Relaxed surfaces of Ta4Cu3 (P6/mmm)

Miller indices refer to the conventional cell with roughly a = 5.0 Å, c = 5.1 Å. A slab's termination, or an adsorbate's site, needn't be the most stable one. Unless it was free, the lattice is the bulk crystal's, which may come from another functional.

A (0001) slab with Cu5 beyond the crystal's formula (Cu11Ta8), relaxed in r2SCAN:
19
Lattice="4.9257 0 0 -2.4629 4.2658 0 0 0 27.5826" pbc="T T F"
Cu 0 0 7.588
Cu 2.463 0 8.816
Cu -1.231 2.133 8.816
Cu 1.231 2.133 8.816
Ta 0 0 9.991
Ta 2.463 1.422 11.321
Ta 0 2.844 11.321
Ta 0 0 12.481
Cu 2.463 0 13.791
Cu -1.231 2.133 13.791
Cu 1.231 2.133 13.791
Ta 0 0 15.102
Ta 2.463 1.422 16.262
Ta 0 2.844 16.262
Ta 0 0 17.591
Cu 2.463 0 18.766
Cu -1.231 2.133 18.766
Cu 1.231 2.133 18.766
Cu 0 0 19.994

A (0001) slab with Cu3 beyond the crystal's formula (Cu9Ta8), relaxed in r2SCAN:
17
Lattice="4.9257 0 0 -2.4629 4.2658 0 0 0 24.9853" pbc="T T F"
Cu 2.463 0 7.655
Cu -1.231 2.133 7.655
Cu 1.231 2.133 7.655
Ta 0 0 8.684
Ta 2.463 1.422 10.049
Ta 0 2.844 10.049
Ta 0 0 11.163
Cu 2.463 0 12.493
Cu -1.231 2.133 12.493
Cu 1.231 2.133 12.493
Ta 0 0 13.822
Ta 2.463 1.422 14.937
Ta 0 2.844 14.937
Ta 0 0 16.301
Cu 2.463 0 17.33
Cu -1.231 2.133 17.33
Cu 1.231 2.133 17.33
